Relaxed crystal structures

ThCr2Ge2 (I4/mmm), relaxed in PBEsol:
{"group": "I4/mmm", "cell": {"a": 4.093, "c": 10.606}, "sites": [["Th", "2a", 0, 0, 0], ["Cr", "4d", 0, 0.5, 0.25], ["Ge", "4e", 0, 0, 0.3804]]}

AcFe2Ge2 (I4/mmm), relaxed in PBEsol:
{"group": "I4/mmm", "cell": {"a": 4.14, "c": 10.303}, "sites": [["Ac", "2a", 0, 0, 0], ["Fe", "4d", 0, 0.5, 0.25], ["Ge", "4e", 0, 0, 0.3534]]}
